Relaxed structures from a DFT study of the reaction N-H* + SiH3(NiPr2) → N-SiH3* + HNiPr2 (first ligand exchange) on AlN(10-10), with one NH2 on each top Al and one H on each top N

They can include metastable forms and reference structures, such as a clean host or a free molecule. Learned potentials proposed many of the starting structures, and made any amorphous part.

A slab (Al48H38N60Si), relaxed in r2SCAN+rVV10 with the first 72 atoms held:
147
Lattice="10.556 0 0 -4.6852 8.7729 0 0 0 32.5" pbc="T T F"
H 1.182 0.505 6
H 3.919 1.971 6
H 6.657 3.428 6
H -1.161 4.895 6
H 1.577 6.352 6
H 4.315 7.818 6
H 2.739 0.37 6.476
H 5.476 1.83 6.475
H 8.215 3.294 6.476
H 0.396 4.754 6.476
H 3.135 6.218 6.476
H 5.872 7.679 6.476
N 1.778 0.233 6.77
N 4.515 1.695 6.77
N 7.253 3.156 6.771
N -0.566 4.62 6.77
N 2.173 6.081 6.771
N 4.91 7.544 6.77
H 8.093 1.277 7.665
H 0.274 2.738 7.665
H 3.012 4.201 7.665
H 5.75 5.662 7.665
H -2.068 7.125 7.665
H 0.67 8.586 7.665
Al 1.391 0.721 8.49
Al 4.128 2.183 8.49
Al 6.866 3.645 8.49
Al -0.952 5.107 8.49
Al 1.786 6.569 8.49
Al 4.524 8.031 8.49
N 8.298 0.921 8.607
N 0.48 2.384 8.607
N 3.218 3.846 8.607
N 5.956 5.308 8.607
N -1.863 6.77 8.607
N 0.875 8.232 8.607
N 3.023 0.95 9.423
N 5.761 2.412 9.423
N -2.057 3.875 9.423
N 0.681 5.337 9.423
N 3.418 6.799 9.423
N -4.4 8.261 9.423
Al 6.633 0.752 9.457
Al 9.371 2.214 9.457
Al 1.553 3.676 9.457
Al 4.29 5.138 9.457
Al 7.028 6.6 9.457
Al -0.79 8.062 9.457
Al 0.003 0.001 11.213
N 6.924 0.212 11.232
Al 2.741 1.463 11.213
N -0.894 1.674 11.232
Al 5.479 2.925 11.213
N 1.843 3.136 11.232
Al -2.339 4.387 11.213
N 4.581 4.598 11.232
Al 0.398 5.849 11.213
N -3.237 6.06 11.232
Al 3.136 7.311 11.213
N -0.499 7.522 11.232
Al 5.278 0.001 12.131
N 1.648 0.213 12.116
Al 8.016 1.463 12.131
N 4.386 1.676 12.116
Al 0.198 2.925 12.131
N 7.124 3.138 12.116
Al 2.936 4.387 12.131
N -0.694 4.6 12.116
Al 5.673 5.849 12.131
N 2.043 6.062 12.116
Al -2.145 7.311 12.131
N 4.781 7.524 12.116
Al 1.369 0.731 13.905
N 8.296 0.944 13.919
Al 4.107 2.194 13.905
N 0.477 2.406 13.92
Al 6.845 3.656 13.905
N 3.214 3.869 13.92
Al -0.973 5.118 13.906
N 5.953 5.331 13.919
Al 1.764 6.581 13.905
N -1.865 6.793 13.921
Al 4.503 8.042 13.906
N 0.872 8.255 13.92
Al 6.65 0.733 14.82
N 3.014 0.942 14.804
Al -1.168 2.193 14.823
N 5.753 2.406 14.802
Al 1.569 3.656 14.822
N -2.065 3.866 14.804
Al 4.308 5.119 14.821
N 0.673 5.33 14.806
Al -3.511 6.58 14.822
N 3.409 6.791 14.804
Al -0.773 8.042 14.823
N -4.408 8.253 14.805
Al 10.544 0.02 16.581
N 6.93 0.22 16.609
Al 2.721 1.482 16.578
N -0.886 1.679 16.612
Al 5.463 2.948 16.577
N 1.85 3.143 16.611
Al 8.199 4.405 16.579
N 4.59 4.607 16.61
Al 0.379 5.868 16.58
N -3.229 6.066 16.61
Al 3.12 7.335 16.577
N -0.488 7.53 16.617
N 1.654 0.186 17.433
N 4.386 1.658 17.419
N 7.127 3.113 17.429
N -0.691 4.574 17.426
N 2.044 6.043 17.43
N 4.784 7.5 17.427
Al 5.296 0 17.539
Al 8.036 1.45 17.546
Al 0.218 2.912 17.547
Al 2.958 4.375 17.542
Al 5.695 5.838 17.546
Al -2.124 7.295 17.546
H 1.45 0.544 18.375
H 4.171 2.016 18.36
H 6.918 3.472 18.37
H -0.906 4.928 18.367
H 1.865 6.364 18.385
H 4.581 7.856 18.37
N 8.415 0.943 19.262
N 0.601 2.418 19.263
N 3.344 3.909 19.258
N 6.086 5.347 19.26
N -1.728 6.769 19.253
N 0.99 8.411 19.301
H 1.999 8.359 19.449
H -0.763 6.892 19.542
H 9.377 1.072 19.557
H 1.562 2.524 19.569
H 4.302 4.017 19.572
H 7.046 5.474 19.561
H 7.823 1.221 20.035
H 0.004 2.669 20.04
H 2.735 4.105 20.039
H 5.487 5.589 20.037
H -2.304 7.039 20.039
H 3.633 0.938 20.329
Si 4.908 0.267 20.701
H 5.77 1.277 21.387
H -0.108 8.006 21.724

A slab (Al48H38N60Si), relaxed in r2SCAN+rVV10 with the first 72 atoms held:
147
Lattice="10.556 0 0 -4.6852 8.7729 0 0 0 32.5" pbc="T T F"
H 1.182 0.505 6
H 3.919 1.971 6
H 6.657 3.428 6
H -1.161 4.895 6
H 1.577 6.352 6
H 4.315 7.818 6
H 2.739 0.37 6.476
H 5.476 1.83 6.475
H 8.215 3.294 6.476
H 0.396 4.754 6.476
H 3.135 6.218 6.476
H 5.872 7.679 6.476
N 1.778 0.233 6.77
N 4.515 1.695 6.77
N 7.253 3.156 6.771
N -0.566 4.62 6.77
N 2.173 6.081 6.771
N 4.91 7.544 6.77
H 8.093 1.277 7.665
H 0.274 2.738 7.665
H 3.012 4.201 7.665
H 5.75 5.662 7.665
H -2.068 7.125 7.665
H 0.67 8.586 7.665
Al 1.391 0.721 8.49
Al 4.128 2.183 8.49
Al 6.866 3.645 8.49
Al -0.952 5.107 8.49
Al 1.786 6.569 8.49
Al 4.524 8.031 8.49
N 8.298 0.921 8.607
N 0.48 2.384 8.607
N 3.218 3.846 8.607
N 5.956 5.308 8.607
N -1.863 6.77 8.607
N 0.875 8.232 8.607
N 3.023 0.95 9.423
N 5.761 2.412 9.423
N -2.057 3.875 9.423
N 0.681 5.337 9.423
N 3.418 6.799 9.423
N -4.4 8.261 9.423
Al 6.633 0.752 9.457
Al 9.371 2.214 9.457
Al 1.553 3.676 9.457
Al 4.29 5.138 9.457
Al 7.028 6.6 9.457
Al -0.79 8.062 9.457
Al 0.003 0.001 11.213
N 6.924 0.212 11.232
Al 2.741 1.463 11.213
N -0.894 1.674 11.232
Al 5.479 2.925 11.213
N 1.843 3.136 11.232
Al -2.339 4.387 11.213
N 4.581 4.598 11.232
Al 0.398 5.849 11.213
N -3.237 6.06 11.232
Al 3.136 7.311 11.213
N -0.499 7.522 11.232
Al 5.278 0.001 12.131
N 1.648 0.213 12.116
Al 8.016 1.463 12.131
N 4.386 1.676 12.116
Al 0.198 2.925 12.131
N 7.124 3.138 12.116
Al 2.936 4.387 12.131
N -0.694 4.6 12.116
Al 5.673 5.849 12.131
N 2.043 6.062 12.116
Al -2.145 7.311 12.131
N 4.781 7.524 12.116
Al 1.369 0.731 13.905
N 8.294 0.944 13.921
Al 4.107 2.193 13.905
N 0.477 2.407 13.918
Al 6.846 3.656 13.904
N 3.214 3.868 13.919
Al -0.974 5.119 13.906
N 5.953 5.331 13.918
Al 1.763 6.581 13.905
N -1.864 6.794 13.923
Al 4.503 8.043 13.905
N 0.871 8.255 13.922
Al 6.649 0.73 14.825
N 3.016 0.94 14.802
Al -1.168 2.195 14.821
N 5.755 2.404 14.8
Al 1.567 3.657 14.819
N -2.065 3.868 14.804
Al 4.307 5.12 14.818
N 0.672 5.332 14.808
Al -3.511 6.58 14.822
N 3.409 6.793 14.803
Al -0.771 8.042 14.83
N -4.408 8.253 14.802
Al 10.541 0.021 16.577
N 6.929 0.215 16.621
Al 2.722 1.482 16.573
N -0.886 1.682 16.607
Al 5.463 2.949 16.571
N 1.848 3.14 16.605
Al 8.2 4.407 16.58
N 4.59 4.607 16.604
Al 0.375 5.868 16.584
N -3.23 6.066 16.61
Al 3.124 7.333 16.577
N -0.486 7.534 16.631
N 1.652 0.191 17.423
N 4.387 1.662 17.416
N 7.125 3.115 17.423
N -0.692 4.575 17.431
N 2.047 6.035 17.418
N 4.785 7.5 17.426
Al 8.041 1.453 17.546
Al 0.217 2.912 17.546
Al 2.96 4.362 17.529
Al 5.692 5.838 17.544
Al 5.304 0.006 17.558
Al -2.133 7.298 17.551
H 4.177 2.044 18.348
H 1.44 0.547 18.365
H 6.92 3.447 18.372
H -0.904 4.938 18.371
H 1.932 6.319 18.393
H 4.573 7.873 18.363
N 8.45 0.977 19.247
N 3.341 3.869 19.248
N 0.617 2.422 19.259
N 6.036 5.343 19.269
N -1.793 6.779 19.27
N 0.813 8.546 19.376
H 4.293 4.059 19.548
H 9.398 1.118 19.574
H 1.58 2.534 19.555
H 6.999 5.389 19.581
H -0.89 7.056 19.636
H 4.717 0.259 19.814
H 7.818 1.132 20.018
H 0.024 2.671 20.04
H 2.728 4.114 20.013
H 5.455 5.671 20.029
H 2.788 6.919 20.018
H -2.47 6.955 20.001
Si 1.703 7.75 20.603
H 0.832 6.812 21.379
H 2.305 8.661 21.615

A slab (Al48H38N60Si), relaxed in r2SCAN+rVV10 with the first 72 atoms held:
147
Lattice="10.556 0 0 -4.6852 8.7729 0 0 0 32.5" pbc="T T F"
H 1.182 0.505 6
H 3.92 1.971 6
H 6.657 3.428 6
H -1.161 4.895 6
H 1.577 6.352 6
H 4.315 7.818 6
H 2.739 0.37 6.476
H 5.476 1.83 6.475
H 8.215 3.294 6.476
H 0.396 4.754 6.476
H 3.135 6.218 6.476
H 5.872 7.679 6.476
N 1.778 0.233 6.77
N 4.515 1.695 6.77
N 7.253 3.156 6.77
N -0.566 4.62 6.77
N 2.173 6.081 6.771
N 4.91 7.544 6.77
H 8.093 1.277 7.665
H 0.274 2.738 7.665
H 3.012 4.201 7.665
H 5.75 5.662 7.665
H -2.068 7.125 7.665
H 0.67 8.586 7.665
Al 1.391 0.721 8.49
Al 4.128 2.183 8.49
Al 6.866 3.645 8.49
Al -0.952 5.107 8.49
Al 1.786 6.569 8.49
Al 4.524 8.031 8.49
N 8.298 0.921 8.608
N 0.48 2.384 8.607
N 3.218 3.846 8.607
N 5.956 5.308 8.607
N -1.863 6.77 8.607
N 0.875 8.232 8.607
N 3.023 0.95 9.423
N 5.761 2.412 9.423
N -2.057 3.875 9.423
N 0.681 5.337 9.423
N 3.418 6.799 9.423
N -4.4 8.261 9.423
Al 6.633 0.752 9.457
Al 9.371 2.214 9.457
Al 1.553 3.676 9.457
Al 4.29 5.138 9.457
Al 7.028 6.6 9.457
Al -0.79 8.062 9.457
Al 0.003 0.001 11.213
N 6.924 0.212 11.232
Al 2.741 1.463 11.213
N -0.894 1.674 11.232
Al 5.479 2.925 11.213
N 1.844 3.136 11.232
Al -2.339 4.387 11.213
N 4.581 4.598 11.232
Al 0.398 5.849 11.213
N -3.237 6.06 11.232
Al 3.136 7.311 11.213
N -0.499 7.522 11.232
Al 5.278 0.001 12.131
N 1.648 0.214 12.116
Al 8.016 1.463 12.131
N 4.386 1.676 12.116
Al 0.198 2.925 12.131
N 7.124 3.138 12.116
Al 2.936 4.387 12.131
N -0.694 4.6 12.116
Al 5.673 5.849 12.131
N 2.043 6.062 12.116
Al -2.145 7.311 12.131
N 4.781 7.524 12.116
Al 1.371 0.733 13.905
N 8.292 0.942 13.921
Al 4.109 2.195 13.906
N 0.474 2.405 13.919
Al 6.847 3.657 13.905
N 3.212 3.868 13.92
Al -0.972 5.119 13.906
N 5.95 5.33 13.92
Al 1.766 6.582 13.905
N -1.868 6.791 13.92
Al 4.505 8.043 13.906
N 0.869 8.254 13.92
Al 6.646 0.73 14.824
N 3.017 0.945 14.803
Al -1.172 2.192 14.822
N 5.757 2.407 14.804
Al 1.566 3.654 14.821
N -2.063 3.869 14.805
Al 4.304 5.117 14.822
N 0.676 5.332 14.805
Al -3.514 6.578 14.823
N 3.412 6.793 14.806
Al -0.778 8.041 14.821
N -4.404 8.255 14.804
Al -0.005 0.024 16.579
N 6.914 0.209 16.617
Al 2.728 1.487 16.578
N 9.655 1.672 16.61
Al 5.47 2.951 16.579
N 1.834 3.135 16.61
Al -2.35 4.409 16.582
N 4.574 4.598 16.612
Al 0.385 5.874 16.577
N 7.312 6.058 16.613
Al 3.129 7.337 16.579
N -0.507 7.523 16.61
N 1.665 0.196 17.43
N 4.399 1.664 17.421
N 7.141 3.118 17.432
N -0.678 4.583 17.427
N 2.057 6.05 17.428
N 4.799 7.506 17.426
Al 8.019 1.438 17.546
Al 0.197 2.902 17.546
Al 2.934 4.362 17.541
Al 5.673 5.826 17.547
Al -2.145 7.288 17.547
Al 0.585 8.759 17.541
H 1.483 0.569 18.371
H 4.22 2.042 18.361
H 6.958 3.485 18.376
H -0.86 4.951 18.37
H 1.892 6.377 18.385
H 4.624 7.88 18.368
N 8.231 0.82 19.254
N 0.386 2.305 19.261
N 3.102 3.785 19.258
N 5.869 5.237 19.264
N -1.932 6.686 19.262
N 0.674 8.238 19.301
H 0.157 7.37 19.445
H 7.599 0.082 19.546
H -0.254 1.577 19.56
H 2.48 3.05 19.575
H 5.251 4.493 19.571
H -2.579 5.962 19.557
H 8.33 1.448 20.041
H 0.51 2.941 20.037
H 3.29 4.396 20.04
H 5.988 5.875 20.039
H -1.826 7.33 20.036
H 5.364 1.879 20.354
Si 5.275 0.437 20.712
H 3.987 0.222 21.439
H 6.36 0.165 21.699

A slab (Al48H38N60Si), relaxed in r2SCAN+rVV10 with the first 72 atoms held:
147
Lattice="10.556 0 0 -4.6852 8.7729 0 0 0 32.5" pbc="T T F"
H 1.182 0.505 6
H 3.92 1.971 6
H 6.657 3.428 6
H -1.161 4.895 6
H 1.577 6.352 6
H 4.315 7.818 6
H 2.739 0.37 6.476
H 5.476 1.83 6.475
H 8.215 3.294 6.476
H 0.396 4.754 6.476
H 3.135 6.218 6.476
H 5.872 7.679 6.476
N 1.778 0.233 6.77
N 4.515 1.695 6.77
N 7.253 3.156 6.77
N -0.566 4.62 6.77
N 2.173 6.081 6.771
N 4.91 7.544 6.77
H 8.093 1.277 7.665
H 0.274 2.738 7.665
H 3.012 4.201 7.665
H 5.75 5.662 7.665
H -2.068 7.125 7.665
H 0.67 8.586 7.665
Al 1.391 0.721 8.49
Al 4.128 2.183 8.49
Al 6.866 3.645 8.49
Al -0.952 5.107 8.49
Al 1.786 6.569 8.49
Al 4.524 8.031 8.49
N 8.298 0.921 8.608
N 0.48 2.384 8.607
N 3.218 3.846 8.607
N 5.956 5.308 8.607
N -1.863 6.77 8.607
N 0.875 8.232 8.607
N 3.023 0.95 9.423
N 5.761 2.412 9.423
N -2.057 3.875 9.423
N 0.681 5.337 9.423
N 3.418 6.799 9.423
N -4.4 8.261 9.423
Al 6.633 0.752 9.457
Al 9.371 2.214 9.457
Al 1.553 3.676 9.457
Al 4.29 5.138 9.457
Al 7.028 6.6 9.457
Al -0.79 8.062 9.457
Al 0.003 0.001 11.213
N 6.924 0.212 11.232
Al 2.741 1.463 11.213
N -0.894 1.674 11.232
Al 5.479 2.925 11.213
N 1.844 3.136 11.232
Al -2.339 4.387 11.213
N 4.581 4.598 11.232
Al 0.398 5.849 11.213
N -3.237 6.06 11.232
Al 3.136 7.311 11.213
N -0.499 7.522 11.232
Al 5.278 0.001 12.131
N 1.648 0.214 12.116
Al 8.016 1.463 12.131
N 4.386 1.676 12.116
Al 0.198 2.925 12.131
N 7.124 3.138 12.116
Al 2.936 4.387 12.131
N -0.694 4.6 12.116
Al 5.673 5.849 12.131
N 2.043 6.062 12.116
Al -2.145 7.311 12.131
N 4.781 7.524 12.116
Al 1.369 0.731 13.905
N 8.294 0.944 13.921
Al 4.107 2.193 13.905
N 0.477 2.406 13.918
Al 6.846 3.656 13.904
N 3.214 3.868 13.919
Al -0.974 5.119 13.906
N 5.953 5.331 13.918
Al 1.764 6.581 13.906
N -1.864 6.794 13.923
Al 4.503 8.043 13.905
N 0.871 8.255 13.923
Al 6.649 0.73 14.825
N 3.016 0.94 14.802
Al -1.168 2.194 14.821
N 5.755 2.404 14.8
Al 1.567 3.657 14.819
N -2.065 3.868 14.804
Al 4.307 5.12 14.818
N 0.672 5.332 14.808
Al -3.511 6.58 14.822
N 3.409 6.793 14.804
Al -0.771 8.042 14.83
N -4.408 8.253 14.803
Al 10.541 0.021 16.579
N 6.93 0.215 16.622
Al 2.722 1.482 16.574
N -0.886 1.682 16.607
Al 5.463 2.949 16.571
N 1.848 3.14 16.604
Al 8.2 4.407 16.58
N 4.59 4.607 16.603
Al 0.375 5.868 16.584
N -3.231 6.066 16.611
Al 3.125 7.333 16.579
N -0.486 7.534 16.631
N 1.652 0.192 17.425
N 4.387 1.661 17.416
N 7.125 3.115 17.422
N -0.692 4.575 17.431
N 2.047 6.035 17.418
N 4.785 7.5 17.429
Al 8.041 1.454 17.547
Al 0.217 2.912 17.546
Al 2.96 4.362 17.529
Al 5.692 5.837 17.545
Al 5.304 0.006 17.557
Al -2.133 7.298 17.551
H 4.178 2.041 18.349
H 1.441 0.547 18.367
H 6.918 3.448 18.371
H -0.905 4.939 18.371
H 1.931 6.319 18.393
H 4.574 7.872 18.365
N 3.341 3.87 19.248
N 8.45 0.984 19.25
N 0.617 2.422 19.26
N 6.039 5.336 19.268
N -1.794 6.776 19.27
N 0.813 8.544 19.375
H 4.296 4.054 19.544
H 9.398 1.129 19.577
H 1.581 2.55 19.55
H 7.002 5.382 19.578
H -0.891 7.053 19.638
H 4.716 0.254 19.814
H 7.816 1.141 20.02
H 0.027 2.693 20.035
H 2.734 4.127 20.015
H 5.46 5.661 20.031
H 2.797 6.927 20.012
H -2.474 6.955 19.998
Si 1.703 7.745 20.599
H 0.837 6.792 21.364
H 2.293 8.653 21.621
